Relaxed structures from a DFT study of a neutral Sb atom on Ge's site in H-covered Ge(001)-2×1

They can include metastable forms and reference structures, such as a clean host or a free molecule. Learned potentials proposed many of the starting structures, and made any amorphous part.

A slab (Ge111H24Sb), relaxed in r2SCAN+rVV10 with the first 32 atoms held:
136
Lattice="11.3144 0 0 0 11.3144 0 0 0 32.5" pbc="T T F"
H 3.415 0.586 6
H 9.072 0.586 6
H 5.071 2.242 6
H 10.728 2.242 6
H 0.586 3.415 6
H 6.244 3.415 6
H 2.242 5.071 6
H 7.899 5.071 6
H 3.415 6.244 6
H 9.072 6.244 6
H 5.071 7.899 6
H 10.728 7.899 6
H 0.586 9.072 6
H 6.244 9.072 6
H 2.242 10.728 6
H 7.899 10.728 6
Ge 4.243 1.414 7
Ge 9.9 1.414 7
Ge 1.414 4.243 7
Ge 7.072 4.243 7
Ge 4.243 7.072 7
Ge 9.9 7.072 7
Ge 1.414 9.9 7
Ge 7.072 9.9 7
Ge 0 0 8.414
Ge 5.657 0 8.414
Ge 2.829 2.829 8.414
Ge 8.486 2.829 8.414
Ge 0 5.657 8.414
Ge 5.657 5.657 8.414
Ge 2.829 8.486 8.414
Ge 8.486 8.486 8.414
Ge 1.414 1.413 9.819
Ge 7.072 1.415 9.823
Ge 4.244 4.243 9.823
Ge 9.899 4.243 9.817
Ge 1.414 7.072 9.825
Ge 7.072 7.07 9.817
Ge 4.242 9.9 9.819
Ge 9.901 9.9 9.825
Ge 8.487 0.004 11.237
Ge 5.656 2.827 11.24
Ge 11.311 2.828 11.225
Ge 2.832 5.658 11.237
Ge 8.488 5.659 11.228
Ge 0.002 8.487 11.242
Ge 5.656 8.482 11.225
Ge 2.827 11.313 11.231
Ge 4.238 1.409 12.647
Ge 9.907 1.417 12.649
Ge 1.409 4.239 12.633
Ge 7.076 4.248 12.643
Ge 4.245 7.079 12.649
Ge 9.897 7.068 12.647
Ge 7.067 9.895 12.633
Ge 1.419 9.905 12.653
Ge 0.008 0.009 14.072
Ge 2.806 2.817 14.054
Ge 8.492 2.838 14.06
Ge 0.007 5.654 14.055
Ge 5.667 5.664 14.06
Ge 2.837 8.494 14.072
Ge 8.483 8.494 14.055
Ge 5.645 11.292 14.054
Ge 7.087 1.385 15.435
Ge 4.213 4.259 15.435
Ge 1.414 1.413 15.515
Ge 9.931 4.227 15.486
Ge 1.415 7.074 15.463
Ge 7.056 7.103 15.486
Ge 4.241 9.9 15.514
Ge 9.902 9.902 15.464
Ge 5.558 2.731 16.781
Ge 2.819 5.657 16.88
Ge 8.584 5.756 16.851
Ge 0.011 8.498 16.874
Ge 2.819 11.305 16.947
Ge 8.484 11.306 16.88
Ge 0.008 2.828 16.952
Ge 5.656 8.494 16.952
Ge 9.901 1.363 18.319
Sb 7.045 4.219 18.336
Ge 1.439 4.269 18.335
Ge 4.189 7.074 18.32
Ge 1.389 9.877 18.336
Ge 7.095 9.926 18.334
Ge 4.241 1.414 18.351
Ge 9.954 7.127 18.352
Ge 5.693 0.027 19.76
Ge 2.854 2.866 19.76
Ge 0.045 5.694 19.759
Ge 2.782 8.46 19.766
Ge 8.521 8.533 19.759
Ge 11.287 11.27 19.766
Ge 8.546 2.693 19.863
Ge 5.519 5.72 19.863
Ge 1.413 1.414 21.077
Ge 9.927 4.26 21.103
Ge 7.086 7.101 21.103
Ge 4.24 9.902 21.077
Ge 7.05 1.382 21.316
Ge 4.208 4.225 21.316
Ge 1.412 7.074 21.286
Ge 9.899 9.901 21.285
Ge 2.826 0.001 22.453
Ge 0.014 2.828 22.469
Ge 8.48 5.654 22.463
Ge 5.654 8.503 22.469
Ge 11.31 8.485 22.748
Ge 5.652 2.826 22.763
Ge 2.811 5.662 22.767
Ge 8.488 11.3 22.767
Ge 4.146 1.321 24.033
Ge 9.988 1.503 24.029
Ge 7.155 4.33 24.034
Ge 9.808 6.983 24.03
Ge 4.329 7.163 24.028
Ge 1.499 9.989 24.022
Ge 1.323 4.154 24.051
Ge 6.979 9.813 24.051
Ge 0.533 0.533 25.291
Ge 2.289 2.286 25.303
Ge 9.017 3.362 25.293
Ge 10.767 5.119 25.298
Ge 6.187 6.193 25.293
Ge 7.944 7.942 25.298
Ge 3.358 9.023 25.291
Ge 5.111 10.778 25.304
H 0.145 0.142 26.726
H 2.68 2.661 26.742
H 8.627 2.973 26.728
H 11.144 5.507 26.737
H 5.799 5.803 26.728
H 8.333 8.319 26.737
H 2.967 8.634 26.726
H 5.486 11.17 26.742

A slab (Ge111H24Sb), relaxed in r2SCAN+rVV10 with the first 32 atoms held:
136
Lattice="11.3144 0 0 0 11.3144 0 0 0 32.5" pbc="T T F"
H 3.415 0.586 6
H 9.072 0.586 6
H 5.071 2.242 6
H 10.728 2.242 6
H 0.586 3.415 6
H 6.244 3.415 6
H 2.242 5.071 6
H 7.899 5.071 6
H 3.415 6.244 6
H 9.072 6.244 6
H 5.071 7.899 6
H 10.728 7.899 6
H 0.586 9.072 6
H 6.244 9.072 6
H 2.242 10.728 6
H 7.899 10.728 6
Ge 4.243 1.414 7
Ge 9.9 1.414 7
Ge 1.414 4.243 7
Ge 7.072 4.243 7
Ge 4.243 7.072 7
Ge 9.9 7.072 7
Ge 1.414 9.9 7
Ge 7.072 9.9 7
Ge 0 0 8.414
Ge 5.657 0 8.414
Ge 2.829 2.829 8.414
Ge 8.486 2.829 8.414
Ge 0 5.657 8.414
Ge 5.657 5.657 8.414
Ge 2.829 8.486 8.414
Ge 8.486 8.486 8.414
Ge 1.415 1.414 9.823
Ge 7.078 1.402 9.821
Ge 4.244 4.244 9.823
Ge 9.912 4.236 9.815
Ge 1.403 7.078 9.821
Ge 7.071 7.071 9.817
Ge 4.237 9.911 9.815
Ge 9.9 9.9 9.829
Ge 2.825 0.001 11.241
Ge 0.002 2.825 11.24
Ge 5.641 2.8 11.227
Ge 2.8 5.64 11.227
Ge 8.515 5.674 11.216
Ge 5.674 8.514 11.216
Ge 11.313 8.49 11.253
Ge 8.491 11.313 11.253
Ge 7.173 4.149 12.569
Ge 4.149 7.172 12.57
Ge 4.239 1.399 12.669
Ge 9.916 1.409 12.664
Ge 1.4 4.238 12.669
Ge 9.906 7.068 12.67
Ge 1.409 9.915 12.664
Ge 7.069 9.905 12.669
Ge 0.01 0.01 14.094
Ge 2.791 2.791 14.077
Ge 8.523 2.811 14.109
Ge 11.307 5.65 14.094
Sb 5.668 5.668 14.097
Ge 2.812 8.523 14.109
Ge 8.509 8.508 14.08
Ge 5.65 11.306 14.093
Ge 1.405 1.404 15.549
Ge 7.072 1.407 15.488
Ge 9.909 4.246 15.544
Ge 1.407 7.072 15.488
Ge 4.246 9.909 15.544
Ge 9.913 9.913 15.495
Ge 4.143 4.143 15.586
Ge 7.176 7.176 15.646
Ge 8.489 0.002 16.905
Ge 5.674 2.8 16.933
Ge 2.8 5.673 16.933
Ge 0.003 8.489 16.906
Ge 2.83 0.001 16.981
Ge 0.001 2.829 16.981
Ge 8.52 5.644 17.013
Ge 5.644 8.52 17.013
Ge 4.266 1.428 18.376
Ge 9.875 1.391 18.358
Ge 7.045 4.22 18.369
Ge 1.428 4.266 18.376
Ge 4.22 7.045 18.369
Ge 9.945 7.105 18.376
Ge 1.391 9.875 18.359
Ge 7.105 9.945 18.377
Ge 5.696 0.04 19.799
Ge 8.452 2.792 19.782
Ge 2.866 2.866 19.784
Ge 5.622 5.622 19.787
Ge 0.039 5.696 19.799
Ge 2.792 8.453 19.782
Ge 8.526 8.526 19.784
Ge 11.279 11.28 19.776
Ge 1.414 1.414 21.087
Ge 9.897 4.244 21.092
Ge 7.074 7.075 21.089
Ge 4.244 9.898 21.092
Ge 7.074 1.422 21.306
Ge 4.243 4.244 21.302
Ge 1.421 7.075 21.306
Ge 9.904 9.905 21.299
Ge 2.829 0.001 22.46
Ge 0 2.829 22.46
Ge 8.484 5.659 22.465
Ge 5.658 8.485 22.464
Ge 8.489 0.003 22.759
Ge 5.659 2.834 22.764
Ge 2.833 5.66 22.764
Ge 0.002 8.49 22.759
Ge 4.155 1.328 24.031
Ge 9.991 1.505 24.034
Ge 1.327 4.155 24.031
Ge 7.16 4.336 24.039
Ge 9.814 6.986 24.031
Ge 4.336 7.161 24.039
Ge 6.985 9.814 24.031
Ge 1.504 9.992 24.034
Ge 0.538 0.539 25.295
Ge 2.294 2.294 25.292
Ge 9.025 3.368 25.295
Ge 10.781 5.124 25.292
Ge 6.198 6.199 25.302
Ge 7.954 7.954 25.294
Ge 3.367 9.026 25.295
Ge 5.123 10.781 25.292
H 0.153 0.154 26.733
H 2.681 2.681 26.729
H 8.641 2.982 26.733
H 11.168 5.51 26.729
H 5.814 5.814 26.74
H 8.342 8.343 26.731
H 2.981 8.642 26.733
H 5.51 11.169 26.729

A slab (Ge111H23Sb), relaxed in r2SCAN+rVV10 with the first 32 atoms held:
135
Lattice="11.3144 0 0 0 11.3144 0 0 0 32.5" pbc="T T F"
H 3.415 0.586 6
H 9.072 0.586 6
H 5.071 2.242 6
H 10.728 2.242 6
H 0.586 3.415 6
H 6.244 3.415 6
H 2.242 5.071 6
H 7.899 5.071 6
H 3.415 6.244 6
H 9.072 6.244 6
H 5.071 7.899 6
H 10.728 7.899 6
H 0.586 9.072 6
H 6.244 9.072 6
H 2.242 10.728 6
H 7.899 10.728 6
Ge 4.243 1.414 7
Ge 9.9 1.414 7
Ge 1.414 4.243 7
Ge 7.072 4.243 7
Ge 4.243 7.072 7
Ge 9.9 7.072 7
Ge 1.414 9.9 7
Ge 7.072 9.9 7
Ge 0 0 8.414
Ge 5.657 0 8.414
Ge 2.829 2.829 8.414
Ge 8.486 2.829 8.414
Ge 0 5.657 8.414
Ge 5.657 5.657 8.414
Ge 2.829 8.486 8.414
Ge 8.486 8.486 8.414
Ge 1.414 1.414 9.817
Ge 7.071 1.414 9.825
Ge 4.243 4.243 9.825
Ge 9.9 4.243 9.818
Ge 1.414 7.071 9.825
Ge 7.072 7.071 9.817
Ge 4.243 9.9 9.818
Ge 9.9 9.9 9.825
Ge 2.828 0 11.225
Ge 8.486 0 11.239
Ge 0 2.829 11.225
Ge 5.657 2.829 11.239
Ge 2.829 5.657 11.239
Ge 8.486 5.657 11.225
Ge 0 8.485 11.239
Ge 5.657 8.485 11.225
Ge 4.237 1.408 12.644
Ge 9.906 1.42 12.644
Ge 1.408 4.237 12.644
Ge 7.077 4.249 12.645
Ge 4.249 7.077 12.644
Ge 9.894 7.066 12.645
Ge 1.42 9.906 12.644
Ge 7.066 9.894 12.644
Ge 0.008 0.008 14.057
Ge 2.82 2.82 14.057
Ge 8.494 2.836 14.056
Ge 11.306 5.648 14.057
Ge 5.665 5.665 14.058
Ge 2.836 8.494 14.056
Ge 8.478 8.478 14.058
Ge 5.649 11.306 14.056
Ge 7.071 1.414 15.443
Ge 4.242 4.242 15.446
Ge 1.414 7.072 15.443
Ge 9.9 9.9 15.446
Ge 1.414 1.414 15.494
Ge 9.899 4.242 15.494
Ge 7.071 7.072 15.495
Ge 4.242 9.9 15.494
Ge 8.485 0.001 16.847
Ge 5.658 2.827 16.847
Ge 2.827 5.658 16.847
Ge 0.001 8.485 16.847
Ge 2.828 0 16.918
Ge -0.001 2.828 16.918
Ge 8.486 5.656 16.918
Ge 5.656 8.487 16.918
Ge 4.27 1.44 18.296
Ge 9.872 1.388 18.297
Ge 7.044 4.216 18.296
Ge 1.44 4.27 18.296
Ge 4.216 7.045 18.296
Ge 9.929 7.097 18.295
Ge 1.388 9.873 18.297
Ge 7.097 9.929 18.295
Ge 5.692 0.035 19.712
Ge 8.45 2.795 19.711
Ge 2.864 2.864 19.706
Ge 5.62 5.62 19.709
Ge 0.035 5.692 19.712
Ge 2.795 8.451 19.711
Ge 8.522 8.523 19.702
Ge 11.278 11.278 19.709
Ge 1.415 1.415 21.013
Ge 9.898 4.244 21.023
Ge 7.073 7.073 21.007
Ge 4.244 9.898 21.023
Ge 7.071 1.417 21.227
Ge 4.24 4.241 21.225
Ge 1.417 7.071 21.226
Ge 9.897 9.898 21.222
Ge 2.826 0.002 22.384
Ge 0.002 2.826 22.384
Ge 8.483 5.671 22.385
Ge 5.671 8.483 22.385
Ge 5.653 2.828 22.682
Ge 2.828 5.653 22.682
Ge 11.313 8.487 22.676
Ge 8.486 11.313 22.676
Ge 7.156 4.341 23.943
Ge 4.341 7.156 23.943
Ge 4.154 1.327 23.956
Ge 9.989 1.495 23.95
Ge 1.327 4.154 23.956
Ge 9.814 6.984 23.956
Ge 6.984 9.814 23.956
Ge 1.495 9.989 23.95
Ge 0.531 0.531 25.214
Ge 2.294 2.294 25.216
Ge 9.012 3.354 25.196
Ge 10.776 5.116 25.21
Ge 7.974 7.974 25.23
Ge 3.354 9.012 25.196
Ge 5.116 10.776 25.21
Sb 6.081 6.081 25.643
H 8.626 2.978 26.637
H 8.427 8.427 26.632
H 2.978 8.626 26.637
H 0.148 0.148 26.653
H 2.674 2.674 26.657
H 11.154 5.496 26.652
H 5.497 11.154 26.652
